Relaxed point defects in SrLi2I4 (Cmmm)

Each is one defect in a periodic cell, named by the atoms that it adds and removes. Nearby atoms may have rearranged, and its site needn't be the most stable one. Unless it was free, the lattice is the bulk crystal's, which may come from another functional.

I in place of one Sr atom (I33Li16Sr7, charge +1), relaxed in r2SCAN+rVV10:
56
Lattice="8.6735 0 8.9585 -8.6735 0 8.9585 8.6735 -12.3816 0" pbc="T T T"
Li 6.672 -8.95 2.095
Li 1.992 -3.41 2.096
I 8.651 -9.183 4.363
I -0.007 -3.203 4.387
I 4.318 -9.441 4.489
Sr 4.322 -6.188 4.478
I 4.323 -2.935 4.471
Sr -0.021 -0.002 4.49
I 6.311 -12.377 6.7
I 11.002 -12.38 6.687
Li 6.434 -9.297 6.701
Li 10.896 -9.297 6.707
I 6.629 -6.333 6.693
I 10.696 -6.339 6.697
I -2.042 -6.051 6.694
I 2.02 -6.049 6.699
Li -2.236 -3.09 6.694
Li 2.221 -3.085 6.702
Li 1.984 -8.964 6.862
Li 6.673 -3.423 6.864
I 2.154 -12.352 6.97
I 15.169 -12.367 6.959
I -4.439 -2.977 8.942
I 4.415 -2.985 8.946
I 17.333 -12.371 8.954
I 4.24 -9.401 8.971
I 13.097 -9.399 8.972
I 8.664 -9.199 8.953
I -0.007 -8.73 8.956
Sr 4.327 -6.194 8.961
Sr 13.003 -6.188 8.96
I 8.667 -3.658 8.962
I -0.014 -3.183 8.959
Sr -0.01 0 8.959
I -6.527 -0.018 10.951
I 6.496 -0.037 10.954
Li 1.989 -8.966 11.051
Li 6.677 -3.424 11.06
Li 6.437 -9.297 11.221
Li 10.893 -9.289 11.219
I 6.629 -6.332 11.224
I 10.701 -6.33 11.218
I -2.047 -6.041 11.224
I 2.02 -6.045 11.22
Li -2.239 -3.082 11.216
Li 2.225 -3.087 11.212
I -2.362 0 11.223
I 2.331 -0.004 11.226
Sr 8.664 -12.377 13.424
I 4.324 -9.447 13.441
Sr 4.323 -6.192 13.434
I 4.335 -2.938 13.435
I 8.654 -9.176 13.535
I -0.007 -3.195 13.557
Li 6.671 -8.963 15.82
Li 1.989 -3.422 15.827

I in place of one Sr atom (I33Li16Sr7, charge +3), loosely relaxed in r2SCAN+rVV10:
56
Lattice="8.6735 0 8.9585 -8.6735 0 8.9585 8.6735 -12.3816 0" pbc="T T T"
Li 6.365 -9.023 2.412
Li 2.287 -3.343 2.402
I 8.653 -9.185 4.401
I -0.009 -3.193 4.422
I 4.323 -9.453 4.477
Sr 4.325 -6.188 4.48
I 4.327 -2.926 4.48
Sr -0.021 -0.002 4.521
Li 6.371 -3.357 6.549
Li 2.286 -9.035 6.555
I 6.289 -12.373 6.711
I 11.024 -12.38 6.697
I -2.016 -6.208 6.729
I 1.993 -6.207 6.726
I 6.658 -6.19 6.729
I 10.666 -6.188 6.724
Li 6.518 -9.286 6.79
Li 10.814 -9.289 6.794
Li -2.152 -3.099 6.782
Li 2.133 -3.093 6.795
I 2.222 -12.371 6.92
I 15.11 -12.377 6.917
I -0.016 -9.366 8.954
I 4.279 -9.391 8.965
I 13.045 -9.395 8.965
I 8.667 -9.168 8.959
Sr 4.327 -6.188 8.958
Sr 13.001 -6.191 8.958
I -0.013 -3.214 8.958
I -4.397 -2.979 8.953
I 4.373 -2.994 8.952
I 8.665 -3.007 8.969
Sr -0.011 -0.001 8.96
I 8.659 -0.004 8.956
I 2.216 -12.379 11.004
I 6.432 -0.007 10.997
Li 6.525 -9.29 11.132
Li 10.808 -9.284 11.126
Li -2.158 -3.093 11.132
Li 2.14 -3.095 11.116
I -2.02 -6.185 11.188
I 1.992 -6.192 11.193
I 6.656 -6.176 11.186
I 10.664 -6.176 11.189
I -2.378 -0.002 11.213
I 2.365 -0.01 11.208
Li 2.284 -9.026 11.361
Li 6.372 -3.349 11.371
Sr 8.668 -12.379 13.398
I 4.327 -9.456 13.437
Sr 4.333 -6.193 13.437
I 4.335 -2.928 13.442
I 8.662 -9.183 13.496
I -0.009 -3.2 13.516
Li 6.367 -9.039 15.506
Li 2.289 -3.353 15.515

I in place of one Sr atom (I33Li16Sr7, charge -3), loosely relaxed in r2SCAN+rVV10:
56
Lattice="8.6735 0 8.9585 -8.6735 0 8.9585 8.6735 -12.3816 0" pbc="T T T"
I 0.018 -0.015 0.841
Li 6.91 -10.323 1.477
Li 1.764 -2.103 1.548
I 8.724 -9.207 4.05
I -0.059 -3.176 4.079
Sr -0.007 0.001 4.253
Sr 4.332 -6.189 4.427
I 4.082 -9.346 4.749
I 4.583 -3.043 4.784
Li 11.005 -9.388 6.597
Li -2.26 -3.009 6.569
I 6.427 -12.367 6.748
Li 6.263 -9.396 6.693
I 6.612 -6.546 6.664
I 10.717 -6.53 6.665
I -2.073 -5.892 6.659
I 2.049 -5.864 6.665
Li 2.388 -2.994 6.715
I -6.32 -0.004 6.744
I 10.911 -12.369 6.755
I 14.999 -12.366 6.768
Li 2.064 -9.576 6.834
Li 6.612 -2.798 6.833
I -0.015 -8.776 8.637
I 8.665 -3.619 8.634
Sr 8.668 -12.379 8.939
Sr 4.334 -6.19 8.923
I -0.025 -3.159 8.889
I 8.653 -9.221 8.951
I 4.212 -9.443 9.084
I 13.09 -9.436 9.086
I -4.458 -2.942 9.084
I 4.428 -2.935 9.086
Li 1.743 -10.293 10.535
Li 6.94 -2.104 10.521
I 2.041 -5.957 11.146
I 6.608 -6.402 11.156
I 10.713 -6.393 11.164
I -2.057 -5.975 11.153
I -2.153 -0.011 11.244
I 2.141 -0.012 11.249
Li 6.537 -9.291 11.313
Li 10.857 -9.295 11.296
Li -2.157 -3.08 11.311
Li 2.21 -3.072 11.339
I 14.393 -12.377 11.893
I -5.715 -0.02 11.925
I 8.672 -9.17 13.411
Sr 4.319 -6.197 13.376
I -0.003 -3.214 13.415
Sr -0.008 -0.001 13.632
I 4.578 -9.347 13.703
I 4.102 -3.041 13.717
Li 6.612 -9.548 15.757
Li 2.069 -2.811 15.796
Sr 4.318 -6.186 17.884

I in place of one Sr atom (I33Li16Sr7, charge +2, atomic moments summing to 0.7 μB), loosely relaxed in r2SCAN+rVV10:
56
Lattice="8.6735 0 8.9585 -8.6735 0 8.9585 8.6735 -12.3816 0" pbc="T T T"
Li 6.371 -9.219 2.421
Li 2.271 -3.297 2.402
I 8.682 -9.164 4.44
I 4.321 -9.409 4.473
Sr 4.32 -6.187 4.481
I 0.022 -3.205 4.466
I 4.334 -2.932 4.476
Sr -0.038 0.001 4.462
Li 2.281 -9.234 6.542
Li 6.391 -3.316 6.546
I 2.455 -12.367 6.642
I 6.368 -12.369 6.717
I 10.997 -12.375 6.674
I 2.001 -6.287 6.734
I -2.015 -6.228 6.733
I 6.653 -6.172 6.727
I 10.681 -6.12 6.73
Li 6.5 -9.311 6.805
Li 10.807 -9.301 6.796
Li -2.171 -3.067 6.791
Li 2.122 -3.074 6.795
I 15.1 -12.377 6.979
I 12.983 -9.399 8.938
I 4.302 -2.982 8.914
I 17.336 -12.379 8.96
I -0.012 -9.404 8.952
I 4.341 -9.397 9.002
I 8.666 -9.15 8.959
Sr 4.328 -6.188 8.957
Sr 12.996 -6.192 8.955
I -0.015 -3.232 8.959
I -4.332 -2.985 8.981
I 8.66 -2.977 8.974
Sr -0.013 -0.001 8.958
I -6.448 -0.002 10.944
Li 6.53 -9.306 11.126
Li 10.822 -9.316 11.119
Li -2.155 -3.082 11.126
Li 2.151 -3.067 11.104
I -2.032 -6.267 11.186
I 2.002 -6.21 11.188
I 10.664 -6.152 11.187
I 6.654 -6.089 11.181
I -2.339 -0.005 11.238
I 2.285 -0.01 11.2
I 6.193 -0.016 11.279
Li 2.266 -9.065 11.366
Li 6.376 -3.146 11.38
I 4.327 -9.451 13.438
Sr 4.331 -6.193 13.439
I 4.334 -2.971 13.447
I 8.635 -9.173 13.456
I -0.029 -3.21 13.475
Sr 0.009 -0.004 13.455
Li 6.386 -9.081 15.51
Li 2.285 -3.165 15.498

Li in place of one I atom (I31Li17Sr8, charge +2), relaxed in r2SCAN+rVV10:
56
Lattice="8.6735 0 8.9585 -8.6735 0 8.9585 8.6735 -12.3816 0" pbc="T T T"
Li 2.154 -3.257 2.275
Li 6.257 -9.449 2.483
I 8.668 -9.233 4.399
I 4.33 -9.469 4.467
Sr 4.326 -6.237 4.473
I 0.008 -3.273 4.547
I 4.337 -3.01 4.477
Sr -0.002 -0.047 4.474
Li 2.433 -9.452 6.487
I 6.362 -12.38 6.715
I 10.985 -12.368 6.717
Li 10.786 -9.32 6.747
I 6.654 -6.269 6.662
I 10.689 -6.266 6.663
Li 6.521 -3.259 6.683
Li -2.271 -2.889 6.672
Li 2.271 -2.873 6.662
I 2.284 -12.364 6.759
I 15.065 -12.369 6.754
Li 6.527 -9.328 6.792
I -2.008 -6.417 6.78
I 2.004 -6.443 6.784
Sr 8.671 -12.349 8.949
Li 0.002 -5.957 8.942
I 8.663 -3.401 8.946
I -0.009 -3.212 8.94
I -4.338 -3.052 8.948
I 4.314 -3.046 8.938
Sr 8.672 -0.255 8.945
I 4.305 -9.467 8.959
I 13.064 -9.459 8.967
I 8.679 -9.151 8.957
Sr 4.417 -6.265 8.955
Sr 12.928 -6.267 8.95
I -2.011 -6.401 11.124
I 2.007 -6.399 11.128
I 2.291 -12.371 11.154
Li 6.576 -9.32 11.184
Li 10.81 -9.333 11.15
I 10.685 -6.256 11.246
I 6.656 -6.244 11.247
Li 6.518 -3.24 11.232
Li -2.274 -2.898 11.243
Li 2.264 -2.911 11.247
I -2.312 -0.01 11.187
I 2.323 -0.011 11.184
I 6.38 -0.011 11.153
Li 2.388 -9.448 11.465
I 4.333 -9.458 13.433
Sr 4.33 -6.23 13.434
I 0.004 -3.276 13.372
I 4.34 -3.01 13.438
Sr 0.001 -0.054 13.446
I 8.659 -9.233 13.476
Li 6.264 -9.452 15.416
Li 2.147 -3.26 15.639

Li in place of one I atom (I31Li17Sr8, charge -2), relaxed in r2SCAN+rVV10:
56
Lattice="8.6735 0 8.9585 -8.6735 0 8.9585 8.6735 -12.3816 0" pbc="T T T"
Li 2.228 -2.939 2.203
Li 6.284 -10.002 2.271
Sr 8.696 -12.161 4.232
I 4.518 -9.449 4.399
Sr 4.404 -6.232 4.446
I 4.252 -3.045 4.368
I -0.007 -3.11 4.504
I 8.944 -9.055 5.121
Li 2.055 -3.126 6.63
Li -2.067 -2.972 6.62
I -2.196 -0.014 6.631
Li 6.51 -9.394 6.693
I -1.973 -6.27 6.736
I 2.024 -6.285 6.653
I 2.298 -0.136 6.652
Li 11.176 -9.7 6.781
Li 1.045 -9.064 6.795
I 6.633 -6.057 6.767
Li 7.102 -3.195 6.753
I 6.29 -0.54 6.807
I -6.323 -0.093 6.787
I 0.022 -3.245 8.843
Sr -0.107 -11.805 8.947
I 4.67 -9.469 8.879
Li -1.123 -8.614 8.912
I -4.165 -2.927 8.941
I 13.203 -9.395 8.974
I 8.958 -9.204 9.009
Sr 4.276 -6.332 8.958
Sr -4.331 -6.134 8.955
I 8.774 -3.026 9.034
Sr 0.048 -0.03 8.961
I 4.136 -3.142 9.093
Li 6.663 -9.355 10.939
Li 6.582 -3.212 10.95
Li 11.002 -9.453 11.099
I -6.313 -0.075 11.073
I 1.99 -6.316 11.249
I 6.618 -6.15 11.174
I -1.978 -6.067 11.152
I 10.756 -6.089 11.179
I 6.26 -0.404 11.158
I -2.222 -0.002 11.241
Li 0.459 -8.81 11.338
Li -2.219 -3.063 11.336
Li 2.259 -3.038 11.298
I 2.26 -0.029 11.296
I 8.813 -9.043 12.976
I 0.033 -3.102 13.286
Sr 4.332 -6.305 13.474
I 4.348 -3.077 13.502
I 4.542 -9.501 13.585
Sr 8.621 -12.2 13.684
Li 6.84 -9.235 15.144
I 2.07 -5.91 15.719
Li 2.41 -2.956 15.81

Li in place of one I atom (I31Li17Sr8, charge +1, atomic moments summing to 0.2 μB), loosely relaxed in r2SCAN+rVV10:
56
Lattice="8.6735 0 8.9585 -8.6735 0 8.9585 8.6735 -12.3816 0" pbc="T T T"
Li 2.105 -3.147 2.212
Li 6.384 -9.461 2.336
I 4.335 -9.464 4.47
I 8.668 -9.228 4.521
Sr 4.331 -6.253 4.479
I 4.325 -3.04 4.477
Sr -0.005 -0.063 4.454
I 0.005 -3.29 4.551
Li 2.321 -9.461 6.636
Li 10.795 -9.326 6.737
I 6.663 -6.208 6.678
I 10.687 -6.212 6.678
Li 6.565 -3.143 6.745
Li -2.263 -2.961 6.67
Li 2.267 -2.951 6.662
I -2.305 -0.055 6.722
I -6.357 -0.045 6.712
I 2.307 -0.045 6.724
I 6.354 -0.045 6.71
Li 6.542 -9.33 6.763
I -2.019 -6.402 6.76
I 2.01 -6.421 6.763
I 8.676 -9.219 8.945
Sr 4.415 -6.267 8.948
Sr 12.929 -6.267 8.946
I -0.007 -3.314 8.949
I 4.295 -3.06 8.944
Sr -0.005 -12.109 8.956
I 4.386 -9.475 8.952
I 12.977 -9.485 8.962
Li -0.005 -6.256 8.955
I -4.306 -3.059 8.95
I 8.669 -3.12 8.953
Sr -0.009 -0.066 8.963
I 2.016 -6.387 11.148
Li 6.563 -9.332 11.175
Li 10.805 -9.339 11.165
I -2.02 -6.38 11.152
I 6.669 -6.2 11.224
I 10.68 -6.209 11.228
Li 6.569 -3.135 11.173
Li -2.268 -2.968 11.246
Li 2.26 -2.971 11.249
I -2.303 -0.062 11.185
I 2.303 -0.056 11.181
I 6.357 -0.059 11.2
I -6.364 -0.049 11.199
Li 2.251 -9.461 11.325
I 4.33 -9.454 13.433
I 8.662 -9.225 13.365
Sr 4.339 -6.245 13.435
I 0.004 -3.286 13.369
I 4.343 -3.038 13.433
Sr -0.001 -0.064 13.447
Li 6.385 -9.46 15.552
Li 2.102 -3.145 15.701

Li in place of one I atom (I31Li17Sr8, charge -1, atomic moments summing to 0.3 μB), relaxed in r2SCAN+rVV10:
56
Lattice="8.6735 0 8.9585 -8.6735 0 8.9585 8.6735 -12.3816 0" pbc="T T T"
Li 2.246 -2.861 2.19
Li 6.307 -9.873 2.368
Sr 8.772 -12.345 4.38
I 4.415 -9.469 4.397
Sr 4.463 -6.256 4.448
I 4.349 -3.037 4.377
I 0.072 -3.211 4.516
I 8.725 -9.139 4.901
Li 6.357 -9.526 6.618
Li 10.984 -9.519 6.682
I 2.082 -6.214 6.663
Li -2.04 -3.107 6.677
Li 2.118 -3.112 6.685
I 6.397 -0.277 6.715
I -2.201 -0.102 6.66
I 2.366 -0.098 6.709
I -1.965 -6.195 6.794
I 6.691 -6.073 6.757
Li 6.838 -3.166 6.764
I -6.315 -0.081 6.782
Li 0.788 -8.741 6.927
I 4.696 -9.488 8.91
I 0.062 -3.241 8.92
Sr -0.019 -11.761 8.952
I 13.267 -9.403 8.964
I 9.002 -9.197 8.987
Li -1.324 -8.333 8.958
Sr 4.355 -6.328 8.955
Sr 12.963 -6.155 8.959
I 4.296 -3.104 8.992
I 8.758 -2.989 8.979
I -4.216 -2.946 8.984
Sr 0.06 -0.026 8.955
Li 6.724 -9.316 10.903
Li 6.602 -3.184 10.95
I 2.365 -12.369 11.116
Li 0.692 -8.752 11.091
I -1.952 -6.215 11.094
Li 10.893 -9.276 11.219
I 2.067 -6.243 11.232
I 10.75 -6.203 11.239
I 6.687 -6.142 11.174
Li 2.309 -3.053 11.247
I 6.379 -0.281 11.191
I -2.208 -0.018 11.234
I 2.376 -0.047 11.188
Li -2.144 -3.03 11.254
I 8.683 -9.169 13.16
I 0.032 -3.228 13.316
Sr 4.412 -6.279 13.465
I 4.381 -3.059 13.481
Sr 0.118 -0.011 13.505
I 4.374 -9.467 13.584
Li 6.463 -9.821 15.399
I 2.06 -6.036 15.661
Li 2.316 -2.985 15.791

Li in place of one Sr atom (I32Li17Sr7, charge -1), relaxed in r2SCAN+rVV10:
56
Lattice="8.6735 0 8.9585 -8.6735 0 8.9585 8.6735 -12.3816 0" pbc="T T T"
Li 6.572 -9.438 2.102
Li 2.089 -2.959 2.123
Sr -0.005 -0.006 4.378
I 4.331 -9.425 4.485
I 8.678 -9.158 4.477
Sr 4.334 -6.19 4.477
I -0.003 -3.217 4.492
I 4.342 -2.96 4.466
Li 6.475 -9.301 6.709
Li 10.854 -9.295 6.687
I -2.029 -6.21 6.726
I 2.025 -6.207 6.724
I 6.643 -6.166 6.726
I 10.695 -6.173 6.725
Li -2.183 -3.088 6.689
Li 2.183 -3.094 6.689
I -2.308 -0.004 6.683
I 2.299 0.001 6.684
Li 2.11 -9.459 6.822
Li 6.559 -2.946 6.836
I -6.461 -0.003 6.891
I 6.463 -0.002 6.888
I 4.391 -9.407 8.949
I -0.002 -9.344 8.943
I 8.677 -9.159 8.947
I 4.284 -2.977 8.941
I 12.963 -9.404 8.965
Sr 4.334 -6.193 8.953
I -0.011 -3.221 8.952
I -4.295 -2.977 8.956
I 8.675 -3.038 8.956
Sr 0.002 -0.002 8.951
Li 8.668 0 8.954
I 2.207 -12.378 11.017
I 6.461 -0.002 11.02
Li 2.041 -9.466 11.093
Li 6.588 -2.94 11.085
Li 6.497 -9.296 11.224
Li 10.86 -9.302 11.215
I -2.026 -6.216 11.182
I 2.022 -6.205 11.18
I 6.642 -6.169 11.182
I 10.702 -6.169 11.183
Li -2.179 -3.082 11.224
Li 2.171 -3.095 11.229
I -2.31 0 11.219
I 2.304 -0.004 11.219
I 4.342 -9.421 13.448
I 8.675 -9.157 13.41
Sr 4.34 -6.184 13.435
I -0.001 -3.23 13.413
I 4.337 -2.96 13.434
Sr -0.002 -0.003 13.531
Li 6.571 -9.445 15.749
Li 2.098 -2.937 15.782
Sr 4.339 -6.19 17.91

Sr in place of one I atom (I31Li16Sr9, charge +1), relaxed in r2SCAN+rVV10:
56
Lattice="8.6735 0 8.9585 -8.6735 0 8.9585 8.6735 -12.3816 0" pbc="T T T"
Sr 8.678 -12.374 0.179
Li 6.377 -9.347 2.229
Li 1.713 -3.368 2.228
Sr 8.656 -12.374 4.297
I 4.296 -2.891 4.32
I 4.276 -9.389 4.517
I 8.569 -9.132 4.536
Sr 4.299 -6.156 4.464
I -0.09 -3.241 4.501
I 2.393 0.001 6.466
Li -2.136 -3.057 6.624
Li 6.501 -9.329 6.669
Li 2.114 -9.248 6.692
I -2.074 -6.185 6.709
I 1.992 -6.188 6.703
I 6.584 -6.177 6.718
I 10.67 -6.188 6.708
Li 2.101 -3.152 6.724
I -2.244 -0.019 6.707
I 6.437 -0.003 6.725
Li 10.75 -9.224 6.754
Li 6.53 -3.057 6.8
I 2.393 -12.377 6.94
Sr 0.212 -0.006 8.782
I 12.946 -9.381 8.901
I 8.663 -9.166 8.92
I -0.097 -9.13 8.918
I -0.014 -3.224 8.921
I 8.579 -3.239 8.92
I 4.271 -2.998 8.9
Sr 4.287 -6.23 8.958
I 4.314 -9.491 9.072
I -4.398 -2.888 9.102
Sr 3.599 -12.374 11.233
I 6.76 -12.38 11.179
Li 10.851 -9.323 11.196
Li 6.667 -9.092 11.197
Li 1.664 -9.037 11.215
I 10.648 -6.253 11.182
I -2.057 -6.218 11.191
I 1.968 -6.151 11.199
I 6.614 -6.167 11.185
Li -1.999 -3.298 11.191
Li 2.179 -3.066 11.195
Li 6.401 -3.052 11.172
I 2.341 -0.006 11.185
I 6.208 -0.003 11.191
I 4.306 -9.487 13.273
Sr 4.303 -6.227 13.425
I 8.668 -9.16 13.464
I -0.016 -3.224 13.461
I 4.273 -2.996 13.476
Sr 0.206 -0.002 13.588
Li 2.115 -3.139 15.644
Li 6.536 -9.33 15.752
Sr 4.304 -6.149 17.911

Sr in place of one I atom (I31Li16Sr9, charge +3), relaxed in r2SCAN+rVV10:
56
Lattice="8.6735 0 8.9585 -8.6735 0 8.9585 8.6735 -12.3816 0" pbc="T T T"
Li 6.41 -9.234 2.235
Li 1.879 -3.722 2.238
I 4.157 -2.883 4.215
I 8.611 -9.216 4.38
I -0.049 -3.163 4.379
Sr 4.319 -6.182 4.473
I 4.329 -9.432 4.6
Sr 8.122 -12.38 4.65
I 10.943 -12.373 6.17
Li -2.073 -3.189 6.621
Li 2.1 -9.182 6.661
Li 6.568 -9.204 6.651
I -2.047 -6.186 6.716
I 1.995 -6.198 6.704
I 6.625 -6.198 6.718
I 10.673 -6.187 6.707
Li 2.088 -3.221 6.748
Li 10.743 -9.153 6.777
Li 6.59 -3.202 6.808
I -2.43 -0.016 7.084
I -6.402 -0.007 7.204
I 12.997 -9.414 8.817
I 4.321 -2.963 8.812
Sr 0.366 -0.004 8.766
Sr 8.146 -0.005 8.754
I 8.649 -9.189 8.865
I -0.01 -3.201 8.862
Sr 4.307 -6.213 8.952
Sr 12.983 -6.166 8.954
I -0.042 -9.223 9.06
I 8.622 -3.168 9.054
I 4.166 -9.516 9.197
I -4.531 -2.864 9.232
Li 10.957 -9.369 11.204
Li 6.754 -9.061 11.197
Li 1.867 -8.66 11.214
I 10.67 -6.446 11.194
I -2.042 -6.199 11.186
I 6.63 -6.18 11.186
I 1.993 -5.939 11.195
Li -1.906 -3.324 11.191
Li 6.417 -3.155 11.178
Li 2.285 -3.012 11.19
Sr -4.838 -0.001 11.231
I -1.781 -0.008 11.169
I 2.435 -0.003 11.197
I 6.166 0 11.177
I 4.147 -9.503 13.133
Sr 4.319 -6.207 13.429
I 8.645 -9.182 13.524
I -0.028 -3.2 13.528
I 4.327 -2.96 13.562
Sr 0.328 -0.001 13.601
I 6.233 -12.371 15.306
Li 2.099 -3.197 15.61
Li 6.613 -9.173 15.794

Sr in place of one I atom (I31Li16Sr9, charge -1), relaxed in r2SCAN+rVV10:
56
Lattice="8.6735 0 8.9585 -8.6735 0 8.9585 8.6735 -12.3816 0" pbc="T T T"
Li 2.132 -3.025 2.172
Li 7.082 -9.611 2.529
Sr 8.673 -12.37 4.402
I 4.316 -3.027 4.448
I 4.291 -9.431 4.548
Sr 4.336 -6.237 4.467
I 0.004 -3.198 4.547
I 8.672 -9.172 4.968
Li 1.693 -9.666 6.368
I -2.032 -6.106 6.734
I 2.043 -6.109 6.733
I 6.662 -6.046 6.691
I 10.688 -6.043 6.687
Li -2.216 -3.022 6.677
Li 2.222 -3.029 6.674
I -6.313 -0.176 6.736
I 6.313 -0.171 6.727
I -2.298 -0.065 6.719
I 2.293 -0.07 6.718
Li 6.621 -3.049 6.806
Li 6.4 -9.459 6.865
Li 10.958 -9.472 6.858
Sr 0.001 -11.721 8.949
I 8.679 -9.167 8.925
Sr 0.005 -7.691 8.91
I 4.391 -9.385 8.967
I 12.962 -9.393 8.972
Sr 4.432 -6.186 8.955
Sr 12.915 -6.192 8.955
I -0.004 -3.232 8.997
I -4.28 -2.991 8.97
I 4.274 -2.986 8.973
I 8.671 -2.935 8.99
Sr -0.004 -0.004 8.975
Li 6.447 -9.411 11.032
Li 10.9 -9.414 11.032
Li 6.537 -3.021 11.139
I -2.034 -6.191 11.175
I 2.037 -6.186 11.173
I 6.662 -6.072 11.205
I 10.684 -6.077 11.208
Li -2.21 -3.001 11.226
Li 2.215 -3.003 11.23
I -6.321 -0.1 11.203
I 6.319 -0.093 11.2
I -2.295 -0.041 11.217
I 2.29 -0.044 11.22
Li 1.597 -9.609 11.492
I 8.667 -9.154 12.91
Sr 4.342 -6.231 13.427
I 0.002 -3.193 13.359
I 4.363 -3.021 13.401
Sr 8.676 -12.348 13.533
I 4.378 -9.425 13.506
Li 6.998 -9.662 15.325
Li 2.045 -3.054 15.777

Sr in place of one I atom (I31Li16Sr9, charge +2, atomic moments summing to 0.2 μB), relaxed in r2SCAN+rVV10:
56
Lattice="8.6735 0 8.9585 -8.6735 0 8.9585 8.6735 -12.3816 0" pbc="T T T"
Li 6.347 -9.309 2.227
Li 1.804 -3.605 2.214
I 4.211 -2.867 4.274
Sr 8.519 -12.375 4.388
I -0.044 -3.223 4.423
I 4.303 -9.393 4.544
I 8.601 -9.147 4.459
Sr 4.31 -6.152 4.471
I 11.051 -12.37 6.38
Li 6.539 -9.31 6.627
Li -2.079 -3.091 6.567
I 15.068 -12.377 6.664
Li 2.096 -9.224 6.667
I -2.064 -6.188 6.71
I 1.993 -6.199 6.703
I 6.602 -6.18 6.718
I 10.672 -6.179 6.714
Li 10.723 -9.184 6.777
Li 2.084 -3.185 6.754
Li 6.568 -3.093 6.845
I -2.278 -0.025 6.77
I -6.298 -0.005 6.997
Sr 0.256 -0.006 8.776
I 12.967 -9.377 8.868
I 8.634 -9.18 8.887
I -0.035 -3.211 8.884
I 4.289 -2.998 8.874
I -0.051 -9.156 9.004
Sr 4.296 -6.241 8.951
Sr -4.364 -6.137 8.952
I 8.611 -3.229 8.987
Sr 8.561 -0.004 9.038
I 4.215 -9.528 9.145
I -4.496 -2.852 9.191
Li 10.882 -9.35 11.202
Li 6.683 -9.092 11.191
Li 1.765 -8.779 11.224
I 10.659 -6.371 11.193
I -2.055 -6.191 11.189
I 6.616 -6.186 11.184
I 1.977 -6.02 11.194
Li -1.974 -3.294 11.189
Li 6.365 -3.089 11.172
Li 2.216 -3.035 11.197
I -1.891 0 11.169
I 2.367 -0.001 11.188
I 6.208 -0.005 11.175
Sr -5.007 -0.003 11.268
I 4.198 -9.51 13.19
Sr 4.308 -6.231 13.428
I 8.635 -9.174 13.498
I -0.035 -3.211 13.486
I 4.304 -2.994 13.506
Sr 0.228 -0.002 13.586
Li 2.09 -3.161 15.609
Li 6.588 -9.298 15.816

One interstitial Li atom (I64Li33Sr16, charge +1), relaxed in r2SCAN+rVV10:
113
Lattice="-17.347 0 0 -8.6735 -12.3816 8.9585 -8.6735 12.3816 8.9585" pbc="T T T"
Sr -17.344 -0.005 0.012
Sr -8.68 -0.005 0.011
I -6.353 -0.004 2.227
I -2.324 -0.004 2.224
Li -19.524 -3.108 2.253
Li -15.173 -3.078 2.255
Li -10.845 -3.08 2.255
Li -6.501 -3.108 2.255
I -15.049 -0.006 2.254
I -10.975 -0.007 2.252
Li -19.523 3.099 2.256
Li -15.177 3.059 2.258
Li -10.851 3.058 2.261
Li -6.499 3.098 2.256
Sr -13.012 -6.174 4.48
I -17.351 -3.22 4.481
I -8.67 -3.222 4.48
I -21.684 -2.972 4.482
I -13.012 -2.957 4.48
Sr -17.372 -0.005 4.482
Sr -8.651 -0.006 4.481
I -13.012 2.947 4.482
I -4.338 2.968 4.481
I -17.352 3.21 4.482
I -8.671 3.21 4.482
Sr -21.685 6.19 4.482
Sr -13.011 6.166 4.482
Li -23.83 -9.277 6.73
Li -19.542 -9.277 6.731
I -19.371 -6.197 6.724
I -15.319 -6.179 6.718
I -10.704 -6.179 6.72
I -6.649 -6.195 6.721
Li -19.521 -3.109 6.706
Li -15.171 -3.07 6.701
Li -10.85 -3.075 6.704
Li -6.497 -3.108 6.709
I -23.698 -0.005 6.738
I -19.672 -0.006 6.738
I -15.05 -0.005 6.711
I -10.975 -0.007 6.708
Li -19.526 3.097 6.713
Li -15.177 3.065 6.709
Li -10.851 3.062 6.704
Li -6.499 3.098 6.71
I -19.373 6.189 6.725
I -15.32 6.171 6.716
I -10.704 6.171 6.717
I -6.649 6.189 6.722
Li -23.828 9.265 6.73
Li -19.54 9.265 6.729
Li -15.267 -9.158 6.798
Li -10.761 -9.165 6.785
Li -15.261 9.156 6.781
Li -10.763 9.153 6.795
I -13.014 -9.402 8.922
Sr -17.343 -0.004 8.95
Sr -8.681 -0.004 8.949
I -13.012 9.395 8.923
I -21.685 -9.421 8.965
I -17.347 -9.167 8.958
I -8.678 -9.166 8.957
Sr -21.684 -6.202 8.958
Sr -13.01 -6.185 8.968
I -26.018 -3.223 8.964
I -17.35 -3.223 8.963
I -21.683 -2.983 9.003
I -13.01 -2.971 8.955
I -21.688 2.975 8.998
I -13.013 2.964 8.954
I -17.354 3.216 8.967
I -8.677 3.215 8.96
Sr -21.686 6.194 8.959
Sr -13.012 6.179 8.964
I -17.345 9.158 8.955
I -8.679 9.158 8.957
I -21.686 9.41 8.965
Li -23.935 -3.239 11.128
Li -19.421 -3.238 11.127
Li -23.945 3.208 11.133
Li -19.438 3.208 11.14
I -28.046 -6.192 11.201
I -23.993 -6.215 11.203
I -19.374 -6.214 11.205
I -15.321 -6.193 11.198
Li -15.155 -3.115 11.194
Li -10.868 -3.115 11.192
I -15.027 -0.003 11.172
I -10.997 -0.004 11.168
Li -15.156 3.107 11.193
Li -10.868 3.107 11.194
I -28.048 6.184 11.2
I -23.994 6.199 11.204
I -19.375 6.199 11.205
I -15.325 6.187 11.199
I -23.705 0.008 11.252
I -19.669 0 11.253
I -26.012 -3.221 13.439
I -17.357 -3.222 13.438
I -30.358 -2.973 13.44
I -21.686 -2.961 13.44
Sr -26.099 -0.002 13.44
Li -21.69 -0.003 13.44
Sr -17.274 -0.006 13.441
I -30.359 2.968 13.441
I -21.683 2.958 13.441
I -26.015 3.216 13.441
I -17.356 3.215 13.442
Sr -30.358 6.183 13.44
I -23.706 -0.004 15.625
I -19.669 -0.004 15.625
I -32.371 -0.004 15.711
I -28.346 -0.005 15.71
